Relaxed structures from a DFT study of C on Al's site in GaAl7N8 (Cm)

They can include metastable forms and reference structures, such as a clean host or a free molecule. Learned potentials proposed many of the starting structures, and made any amorphous part.

A periodic cell (Al55CGa8N64, atomic moments summing to 0.6 μB), relaxed in r2SCAN:
128
Lattice="-10.0192 -6.2314 0.0014 10.0192 -6.2314 -0.0014 -0.0004 -6.2314 10.7936" pbc="T T T"
N 3.018 -9.363 0.023
Ga 4.985 -9.351 0.009
Al -0.024 -9.286 0.013
N -6.956 -6.203 0.028
Al -5.032 -6.212 0.008
N 3.125 -6.227 0.006
Al 5.033 -6.224 0.003
N 8.06 -6.217 0.009
Al 0.006 -3.107 0.005
Ga -0.019 -12.449 0.097
Al -2.469 -10.863 0.874
Al -7.508 -7.787 0.924
Al -2.521 -7.759 0.892
N 0.62 -7.777 0.903
Al 2.512 -7.775 0.91
N 5.621 -7.758 0.921
Al 7.518 -7.792 0.908
N -4.407 -7.74 0.917
N -4.4 -4.7 0.93
Al -2.508 -4.657 0.905
Al 2.517 -4.675 0.91
N 5.663 -4.693 0.93
N 0.623 -4.633 0.924
N 0.622 -1.595 0.937
Al 2.46 -10.899 0.985
N 0.489 -10.76 1.143
C -0.191 -10.41 2.419
N -1.619 -10.767 2.624
Al -0.026 -7.773 2.649
Al -4.984 -10.906 2.701
N 3.119 -10.943 2.725
Al 5.009 -10.91 2.709
Al -9.98 -7.814 2.739
N -6.88 -7.81 2.703
Al -4.998 -7.786 2.704
N -1.908 -7.754 2.683
N 3.111 -7.807 2.71
Al 5.04 -7.774 2.707
N 8.145 -7.8 2.683
N -1.898 -4.663 2.697
Al 0.002 -4.694 2.7
N 3.138 -4.697 2.701
N 0.503 -9.483 3.357
N 5.748 -6.203 3.531
Al 2.447 -12.501 3.616
Al -2.308 -12.434 3.577
Al -7.491 -9.36 3.6
N -4.373 -9.354 3.589
Al 2.486 -9.403 3.555
Al -2.478 -9.301 3.582
N 5.609 -9.342 3.594
Al 7.517 -9.335 3.592
N 0.597 -6.269 3.594
N -4.378 -6.23 3.567
Al -2.492 -6.21 3.601
Al 2.501 -6.246 3.592
N 0.638 -3.183 3.571
N 0.639 -12.65 3.703
Ga -0.012 -9.423 5.337
Ga -4.974 -12.455 5.366
N -1.881 -12.455 5.408
Al 0.041 -12.505 5.396
N 3.073 -12.473 5.416
Ga 5.007 -12.465 5.401
N -6.897 -9.355 5.402
N 3.073 -9.355 5.365
Al -4.989 -9.349 5.395
N -1.951 -9.349 5.38
Al 5.001 -9.346 5.382
N 8.069 -9.344 5.393
Al 0.003 -6.25 5.394
N -1.901 -6.228 5.401
N 3.077 -6.238 5.384
Ga 0.011 -3.128 5.404
Al -2.498 -14.011 6.293
Al 2.509 -14.032 6.311
N 0.62 -10.952 6.319
Al -7.503 -10.912 6.303
N -4.387 -10.873 6.321
Al -2.495 -10.911 6.299
Al 2.509 -10.913 6.298
N 5.623 -10.862 6.315
Al 7.518 -10.9 6.302
N -4.383 -7.826 6.325
Al -2.492 -7.787 6.304
N 0.604 -7.803 6.282
Al 2.504 -7.799 6.286
N 5.619 -7.821 6.306
N 0.619 -4.736 6.336
N 0.621 -14.028 6.375
Al -0.001 -17.141 8.116
N -1.907 -14.004 8.094
Al -0.005 -14.024 8.121
N 3.116 -14.03 8.113
N -6.913 -10.903 8.104
Al -5.013 -10.902 8.097
N -1.9 -10.901 8.095
Al 0.002 -10.904 8.092
N 3.113 -10.898 8.096
Al 5.011 -10.9 8.093
N 8.118 -10.901 8.1
Al -5.005 -7.792 8.103
N -1.892 -7.783 8.099
Al 0.008 -7.789 8.099
N 3.095 -7.786 8.093
Al 5.001 -7.78 8.086
N 5.624 -9.338 8.949
Al -2.501 -15.561 8.977
N 0.586 -15.591 9.028
Al 2.491 -15.584 9.002
Al -7.514 -12.457 9.009
N -4.434 -12.459 9
Al -2.525 -12.452 8.985
N 0.63 -12.457 8.954
Al 2.528 -12.461 8.996
N 5.609 -12.458 8.993
Al 7.514 -12.459 8.989
N -4.392 -9.349 8.967
Al -2.493 -9.345 8.995
N 0.591 -9.346 8.995
Al 2.493 -9.347 8.989
N 0.605 -6.221 9.019
Ga -5.009 -15.569 10.792
N -1.915 -15.538 10.775
N -1.961 -12.441 10.781
Ga -0.007 -12.43 10.777
N -1.902 -9.339 10.792
N 3.058 -9.345 10.791

A periodic cell (Al27CGa4N32, atomic moments summing to 0.6 μB), relaxed in r2SCAN:
64
Lattice="-5.0094 -6.2314 -5.3961 5.0094 -6.2314 5.3961 -5.0098 -6.2314 5.3975" pbc="T T T"
Al -5.025 -7.709 -2.74
N -4.379 -5.959 -1.971
N -4.401 -9.285 -1.866
Al -2.5 -9.344 -1.808
Al -2.423 -6.19 -1.843
Al -2.395 -3.157 -1.839
N -1.908 -9.353 -0.004
N -6.994 -9.345 -0.007
Ga -5.041 -9.326 -0.03
N -1.98 -6.234 -0.013
Ga -0.023 -6.244 -0.01
N -1.921 -3.118 -0.007
Al -0.013 -3.102 -0.01
Ga -0.015 -12.439 0.071
Al -0.007 -9.369 0.076
N -4.445 -10.935 0.824
Al -7.425 -10.911 0.944
Al -2.548 -10.902 0.902
Al -2.516 -7.796 0.895
N 0.611 -7.824 0.913
N -4.416 -7.709 0.866
Al -2.506 -4.671 0.903
N 0.601 -4.641 0.902
N 0.613 -1.584 0.911
N 0.651 -10.876 1.215
Al -5.022 -14.063 2.691
N -6.922 -14.025 2.688
N -1.91 -14.018 2.691
N -6.771 -10.91 2.689
Al -4.843 -10.908 2.678
N -2.269 -10.899 2.683
C 0.403 -10.904 2.687
Al -0.015 -7.876 2.66
N -1.911 -7.799 2.695
Al -5.021 -7.747 2.689
N -1.899 -4.669 2.699
Al 0.002 -4.672 2.689
N 0.663 -9.616 3.391
N -4.432 -15.615 3.643
Al -2.521 -15.578 3.589
N -4.432 -12.531 3.563
Al -2.534 -12.448 3.569
Al -2.563 -9.358 3.569
N -4.468 -9.282 3.599
N 0.577 -6.296 3.569
N -4.399 -6.198 3.602
Al -2.495 -6.23 3.594
Al 2.485 -6.241 3.584
Al -0.005 -12.387 5.33
Ga -0.016 -9.414 5.313
N -1.903 -12.458 5.369
N -1.961 -9.349 5.367
Al -0.016 -6.255 5.369
N -1.92 -6.238 5.393
N 3.048 -6.225 5.386
Al -2.508 -14.004 6.282
Al -2.514 -10.908 6.274
N 0.608 -10.93 6.322
Al -2.505 -7.798 6.286
N 0.596 -7.809 6.266
Al 2.496 -7.791 6.285
N -1.913 -14.012 8.079
N -1.925 -10.912 8.083
Al -0.021 -10.906 8.102

A periodic cell (Al27CGa4N32, atomic moments summing to 0.6 μB), relaxed in r2SCAN:
64
Lattice="-5.0094 -6.2314 -5.3961 5.0094 -6.2314 5.3961 -5.0098 -6.2314 5.3975" pbc="T T T"
Al -5.044 -7.816 -2.725
N -4.548 -6.086 -1.984
N -4.397 -9.317 -1.803
Al -2.496 -9.344 -1.764
Al -2.558 -6.173 -1.823
Al -5.009 -12.462 0.049
Ga -5.039 -9.355 0.032
N -1.92 -9.358 0.05
N -1.997 -6.229 -0.015
Ga -0.019 -6.236 0.019
N -1.867 -3.127 0.029
Ga -0.031 -0.066 0.011
N -6.938 -12.453 0.056
N -7.02 -9.388 0.06
Al -0.031 -9.371 0.144
Al -2.481 -10.94 0.901
Al -2.518 -7.782 0.918
N -4.413 -7.717 0.876
Al -2.503 -4.666 0.925
N 0.611 -4.655 0.945
N 0.622 -1.625 0.925
Al -7.565 -10.932 1.017
N -4.369 -10.93 0.963
N 0.605 -7.81 0.963
N 0.469 -10.992 1.204
C -0.189 -11.34 2.484
N -1.918 -14.077 2.73
N -6.934 -13.999 2.748
N -1.632 -11.037 2.656
N -6.884 -10.883 2.747
Al -4.997 -10.906 2.731
Al -4.971 -7.793 2.699
N -1.893 -7.784 2.707
N -1.907 -4.675 2.727
Al -0.006 -4.651 2.726
Al -5.017 -14.027 2.776
Al 0.019 -7.772 2.761
Al -2.54 -15.613 3.643
N -4.356 -12.454 3.588
Al -2.465 -12.518 3.616
N -4.313 -9.37 3.58
Al -2.361 -9.377 3.597
Al 2.485 -9.319 3.634
N -4.376 -6.233 3.589
Al -2.48 -6.235 3.629
N 0.58 -6.177 3.639
Al 2.483 -6.244 3.605
N -4.447 -15.615 3.71
N 0.678 -9.173 3.677
N -1.911 -12.47 5.414
Al -0.024 -12.39 5.365
Al -4.974 -9.373 5.385
N -1.944 -9.364 5.426
Ga 0.021 -9.33 5.401
N 3.037 -6.27 5.406
Al -2.507 -14.021 6.342
Al -2.506 -10.916 6.329
N 0.612 -10.927 6.35
Al -2.496 -7.805 6.328
Al 2.484 -7.825 6.325
N 0.594 -7.746 6.404
N -1.856 -14.01 8.112
N -1.907 -10.905 8.127
Al -0.008 -10.911 8.13

A periodic cell (Al27CGa4N32, charge +1), relaxed in HSE06:
64
Lattice="-5.0094 -6.2314 -5.3961 5.0094 -6.2314 5.3961 -5.0098 -6.2314 5.3975" pbc="T T T"
Al -5.03 -7.738 -2.736
N -4.514 -5.953 -1.961
N -4.402 -9.29 -1.836
Al -2.497 -9.322 -1.797
Al -2.531 -6.171 -1.842
Al -2.513 -3.159 -1.839
Al -5.009 -12.456 0.009
N -1.958 -12.461 0.003
N -6.935 -12.431 0.021
N -6.994 -9.359 0.018
Ga -5.021 -9.337 0.009
N -1.905 -9.326 0.007
N -1.979 -6.213 -0.039
N -1.925 -3.112 -0.039
Ga -0.022 -12.455 0.061
Al -0.017 -9.329 0.066
N -4.338 -10.926 0.921
Al -2.432 -10.89 0.899
Al -2.518 -7.766 0.887
N 0.612 -7.792 0.909
N -4.417 -7.706 0.883
Al -2.498 -4.657 0.902
N 0.598 -4.631 0.912
N 0.616 -1.59 0.909
Al -7.534 -10.9 0.964
N 0.511 -10.866 1.224
N -6.924 -13.983 2.71
Al -5.001 -14.017 2.702
N -1.907 -14.025 2.689
N -6.857 -10.899 2.697
Al -4.978 -10.895 2.685
N -1.588 -10.889 2.694
C -0.02 -10.888 2.688
Al -5.007 -7.771 2.7
N -1.911 -7.77 2.688
Al -0.024 -7.822 2.662
N -1.903 -4.66 2.7
Al -0.002 -4.662 2.701
N 0.512 -9.603 3.4
N -4.325 -12.442 3.529
N -4.431 -15.584 3.65
Al -2.519 -15.578 3.602
Al -2.415 -12.452 3.585
N -4.36 -9.347 3.566
Al -2.446 -9.334 3.581
N 0.578 -6.269 3.596
N -4.403 -6.204 3.609
Al -2.495 -6.21 3.607
Al 2.488 -6.233 3.594
Ga -5.014 -12.443 5.365
N -1.905 -12.447 5.395
Al -0.017 -12.39 5.37
Ga -0.022 -9.395 5.36
Al -5.005 -9.343 5.369
N -1.958 -9.341 5.391
Al -2.501 -14.004 6.3
Al -2.519 -10.898 6.304
N 0.614 -10.923 6.334
Al -2.497 -7.776 6.3
N 0.596 -7.793 6.279
Al 2.495 -7.801 6.284
N -1.923 -14.032 8.107
N -1.924 -10.897 8.104
Al -0.017 -10.892 8.117

A periodic cell (Al27CGa4N32, net moment 1 μB), relaxed in HSE06:
64
Lattice="-5.0094 -6.2314 -5.3961 5.0094 -6.2314 5.3961 -5.0098 -6.2314 5.3975" pbc="T T T"
Al -4.981 -7.812 -2.664
N -4.396 -9.408 -1.826
Al -2.5 -9.33 -1.816
Al -2.57 -6.261 -1.792
Al -2.538 -3.173 -1.844
N -4.378 -6.419 -1.694
Al -5.019 -12.46 0.002
N -6.948 -12.426 0.026
N -1.964 -12.446 0.014
N -6.989 -9.357 0.023
Ga -5.014 -9.34 0.015
N -1.917 -9.31 -0.019
Al -0.028 -9.28 0.008
Al -4.979 -6.259 0
N -1.919 -6.22 -0.005
N -1.937 -3.115 -0.039
Al -0.006 -3.112 -0.004
Ga -0.029 -12.438 0.11
N -4.368 -10.939 0.928
Al -2.48 -10.861 0.872
Al -2.523 -7.763 0.896
N 0.624 -7.772 0.893
Al -2.495 -4.673 0.895
N 0.613 -4.63 0.916
N 0.617 -1.595 0.928
Al -7.554 -10.892 0.98
N -4.412 -7.771 0.992
N 0.485 -10.76 1.148
C -0.201 -10.397 2.409
N -1.617 -10.762 2.622
Al -0.038 -7.767 2.64
N -6.868 -14.019 2.689
Al -4.968 -14.012 2.673
N -1.889 -14.035 2.677
N -6.894 -10.937 2.721
Al -5 -10.906 2.696
N -1.923 -7.741 2.7
N -1.913 -4.66 2.701
Al -0.01 -4.695 2.694
Al -5.026 -7.783 2.753
N 0.488 -9.486 3.351
N -4.271 -12.433 3.509
N -4.414 -15.571 3.617
Al -2.508 -15.569 3.601
Al -2.314 -12.431 3.567
N -4.391 -9.358 3.6
Al -2.492 -9.296 3.579
N 0.58 -6.263 3.596
N -4.419 -6.197 3.641
Al -2.516 -6.198 3.617
Al 2.489 -6.233 3.598
Ga -4.981 -12.431 5.341
Ga -0.026 -9.421 5.334
N -1.885 -12.446 5.401
N -1.96 -9.344 5.376
N 0.604 -7.803 6.246
Al -2.493 -13.996 6.297
Al -2.502 -10.905 6.299
N 0.619 -10.945 6.327
Al -2.493 -7.779 6.309
Al 2.5 -7.8 6.284
N -1.935 -14.038 8.117
N -1.909 -10.909 8.1
Al -0.009 -10.894 8.11

A periodic cell (Al27CGa4N32, charge -1), relaxed in HSE06:
64
Lattice="-5.0094 -6.2314 -5.3961 5.0094 -6.2314 5.3961 -5.0098 -6.2314 5.3975" pbc="T T T"
Al -4.98 -7.821 -2.664
N -4.398 -9.425 -1.84
Al -2.501 -9.332 -1.822
Al -2.57 -6.26 -1.793
Al -2.536 -3.175 -1.839
N -4.371 -6.443 -1.682
N -1.976 -12.452 0.011
N -6.943 -12.432 0.025
N -6.967 -9.355 0.026
Ga -5.005 -9.344 0.004
N -1.951 -9.311 -0.035
Al -4.968 -6.256 0.005
N -1.912 -6.218 -0.002
N -1.93 -3.117 -0.029
Al -0.006 -3.111 0
Ga -0.03 -12.428 0.126
Al -0.056 -9.293 0.143
N -4.38 -10.952 0.913
Al -2.493 -10.859 0.873
Al -2.529 -7.768 0.896
N 0.672 -7.727 0.869
Al -2.496 -4.673 0.905
N 0.617 -4.625 0.914
N 0.618 -1.602 0.929
Al -7.552 -10.895 0.979
N -4.416 -7.775 0.993
N 0.542 -10.818 1.124
C -0.286 -10.088 2.234
N -1.653 -10.745 2.611
Al -0.067 -7.899 2.586
N -6.865 -14.019 2.684
Al -4.962 -14.019 2.696
N -1.887 -14.039 2.683
N -6.881 -10.941 2.723
Al -4.995 -10.911 2.687
N -1.957 -7.728 2.704
N -1.918 -4.657 2.71
Al -0.012 -4.725 2.694
Al -5.019 -7.779 2.757
N 0.55 -9.499 3.425
N -4.255 -12.426 3.501
Al -2.528 -15.566 3.619
Al -2.275 -12.406 3.553
N -4.403 -9.36 3.602
Al -2.503 -9.298 3.57
N 0.56 -6.306 3.572
Al -2.521 -6.197 3.621
Al 2.467 -6.25 3.591
N -4.431 -15.567 3.662
N -4.425 -6.2 3.652
Ga -4.964 -12.425 5.331
Ga -0.015 -9.431 5.329
N -1.865 -12.433 5.397
N -1.958 -9.344 5.373
Al -0.009 -6.252 5.379
Al -2.472 -13.987 6.29
Al -2.497 -10.903 6.298
Al -2.492 -7.781 6.306
N 0.603 -7.811 6.264
Al 2.498 -7.803 6.292
N 0.621 -10.95 6.352
N -1.917 -14.039 8.115
N -1.914 -10.917 8.101
Al -0.01 -10.885 8.139

A periodic cell (Al27CGa4N32, charge +1), relaxed in DD-RSH-CAM:
64
Lattice="-5.0094 -6.2314 -5.3961 5.0094 -6.2314 5.3961 -5.0098 -6.2314 5.3975" pbc="T T T"
Al -5.031 -7.739 -2.739
N -4.513 -5.951 -1.961
N -4.401 -9.29 -1.839
Al -2.496 -9.322 -1.799
Al -2.528 -6.169 -1.843
Al -2.51 -3.161 -1.841
Al -5.009 -12.457 0.009
N -1.961 -12.462 0.002
N -6.937 -12.431 0.022
N -6.996 -9.359 0.019
Ga -5.019 -9.336 0.008
N -1.908 -9.325 0.006
N -1.981 -6.212 -0.039
N -1.927 -3.112 -0.039
Ga -0.023 -12.458 0.061
Al -0.02 -9.328 0.068
N -4.337 -10.927 0.922
Al -2.431 -10.89 0.896
Al -2.519 -7.764 0.887
N 0.613 -7.794 0.91
N -4.416 -7.704 0.885
Al -2.5 -4.658 0.902
N 0.599 -4.629 0.913
N 0.616 -1.593 0.91
Al -7.532 -10.899 0.967
N 0.511 -10.866 1.224
N -6.924 -13.983 2.709
Al -5 -14.016 2.701
N -1.907 -14.025 2.689
N -6.854 -10.9 2.697
Al -4.975 -10.896 2.685
N -1.587 -10.888 2.693
C -0.018 -10.886 2.686
Al -5.006 -7.771 2.7
N -1.911 -7.77 2.688
Al -0.026 -7.823 2.659
N -1.904 -4.66 2.7
Al -0.003 -4.662 2.699
N 0.513 -9.604 3.4
N -4.322 -12.441 3.528
Al -2.519 -15.578 3.603
Al -2.412 -12.454 3.585
N -4.359 -9.348 3.567
Al -2.444 -9.332 3.583
N 0.578 -6.27 3.595
N -4.402 -6.204 3.606
Al -2.495 -6.21 3.607
Al 2.487 -6.234 3.593
N -4.431 -15.584 3.651
Ga -5.012 -12.443 5.366
N -1.906 -12.447 5.395
Al -0.019 -12.389 5.373
Ga -0.023 -9.396 5.364
Al -5.006 -9.343 5.37
N -1.96 -9.341 5.391
Al -2.502 -14.005 6.3
Al -2.519 -10.897 6.304
N 0.613 -10.925 6.336
Al -2.498 -7.776 6.301
N 0.597 -7.79 6.28
Al 2.494 -7.8 6.284
N -1.923 -14.032 8.106
N -1.924 -10.897 8.104
Al -0.017 -10.893 8.118

A periodic cell (Al27CGa4N32, net moment 1 μB), relaxed in DD-RSH-CAM:
64
Lattice="-5.0094 -6.2314 -5.3961 5.0094 -6.2314 5.3961 -5.0098 -6.2314 5.3975" pbc="T T T"
Al -4.98 -7.816 -2.662
N -4.394 -9.411 -1.827
Al -2.5 -9.332 -1.817
Al -2.569 -6.264 -1.79
Al -2.536 -3.174 -1.847
N -4.374 -6.432 -1.686
Al -5.019 -12.46 0.002
N -6.95 -12.425 0.027
N -1.967 -12.446 0.013
N -6.99 -9.356 0.023
Ga -5.012 -9.341 0.015
N -1.918 -9.309 -0.02
Al -0.03 -9.276 0.007
Al -4.978 -6.263 0.004
N -1.922 -6.22 -0.003
N -1.939 -3.116 -0.039
Al -0.006 -3.111 -0.003
Ga -0.03 -12.439 0.111
N -4.366 -10.941 0.929
Al -2.478 -10.86 0.87
Al -2.523 -7.763 0.897
N 0.624 -7.773 0.893
Al -2.497 -4.673 0.897
N 0.614 -4.628 0.916
N 0.617 -1.597 0.931
Al -7.553 -10.89 0.983
N -4.41 -7.772 0.994
N 0.484 -10.754 1.146
C -0.2 -10.393 2.407
N -1.616 -10.758 2.62
Al -0.039 -7.764 2.638
N -6.869 -14.021 2.688
Al -4.97 -14.012 2.672
N -1.888 -14.035 2.678
N -6.893 -10.939 2.722
Al -4.999 -10.906 2.695
N -1.922 -7.739 2.7
N -1.913 -4.66 2.702
Al -0.01 -4.694 2.693
Al -5.025 -7.783 2.753
N 0.487 -9.481 3.347
N -4.273 -12.433 3.507
N -4.414 -15.571 3.616
Al -2.509 -15.569 3.602
Al -2.314 -12.432 3.566
N -4.39 -9.357 3.601
Al -2.49 -9.293 3.579
N 0.58 -6.262 3.595
N -4.418 -6.197 3.639
Al -2.515 -6.197 3.617
Al 2.489 -6.234 3.597
Ga -4.981 -12.43 5.344
Ga -0.028 -9.422 5.335
N -1.886 -12.447 5.4
N -1.963 -9.344 5.376
N 0.605 -7.8 6.247
Al -2.495 -13.997 6.297
Al -2.502 -10.905 6.299
N 0.619 -10.948 6.326
Al -2.494 -7.78 6.309
Al 2.5 -7.799 6.285
N -1.934 -14.038 8.116
N -1.908 -10.91 8.099
Al -0.009 -10.895 8.109

A periodic cell (Al27CGa4N32, charge -1), relaxed in DD-RSH-CAM:
64
Lattice="-5.0094 -6.2314 -5.3961 5.0094 -6.2314 5.3961 -5.0098 -6.2314 5.3975" pbc="T T T"
Al -4.979 -7.825 -2.662
N -4.395 -9.427 -1.841
Al -2.5 -9.335 -1.822
Al -2.569 -6.263 -1.79
Al -2.536 -3.175 -1.841
N -4.366 -6.457 -1.674
N -1.977 -12.452 0.011
N -6.945 -12.432 0.025
N -6.969 -9.354 0.025
Ga -5.003 -9.346 0.004
N -1.953 -9.311 -0.035
Al -4.969 -6.26 0.008
N -1.915 -6.218 0
N -1.931 -3.117 -0.029
Al -0.005 -3.11 0.002
Ga -0.03 -12.428 0.125
Al -0.058 -9.29 0.141
N -4.378 -10.953 0.915
Al -2.492 -10.86 0.872
Al -2.529 -7.768 0.898
N 0.672 -7.73 0.87
Al -2.497 -4.673 0.906
N 0.618 -4.623 0.915
N 0.618 -1.602 0.931
Al -7.552 -10.893 0.981
N -4.414 -7.776 0.995
N 0.541 -10.811 1.121
C -0.286 -10.082 2.231
N -1.654 -10.74 2.608
Al -0.068 -7.895 2.584
N -6.867 -14.021 2.684
Al -4.963 -14.019 2.694
N -1.886 -14.038 2.684
N -6.882 -10.942 2.724
Al -4.996 -10.912 2.687
N -1.957 -7.728 2.705
N -1.917 -4.657 2.71
Al -0.011 -4.723 2.693
Al -5.019 -7.779 2.756
N 0.549 -9.492 3.42
N -4.259 -12.426 3.501
Al -2.526 -15.566 3.619
Al -2.277 -12.407 3.553
N -4.403 -9.36 3.603
Al -2.503 -9.296 3.57
N 0.561 -6.302 3.574
N -4.423 -6.2 3.648
Al -2.52 -6.197 3.621
Al 2.468 -6.25 3.59
N -4.43 -15.568 3.658
Ga -4.964 -12.426 5.335
Ga -0.015 -9.431 5.329
N -1.866 -12.434 5.397
N -1.96 -9.343 5.374
Al -0.009 -6.251 5.381
Al -2.474 -13.988 6.29
N 0.622 -10.952 6.35
Al -2.497 -10.903 6.297
Al -2.493 -7.781 6.306
N 0.605 -7.807 6.264
Al 2.498 -7.802 6.293
N -1.917 -14.039 8.114
N -1.913 -10.917 8.099
Al -0.009 -10.887 8.136
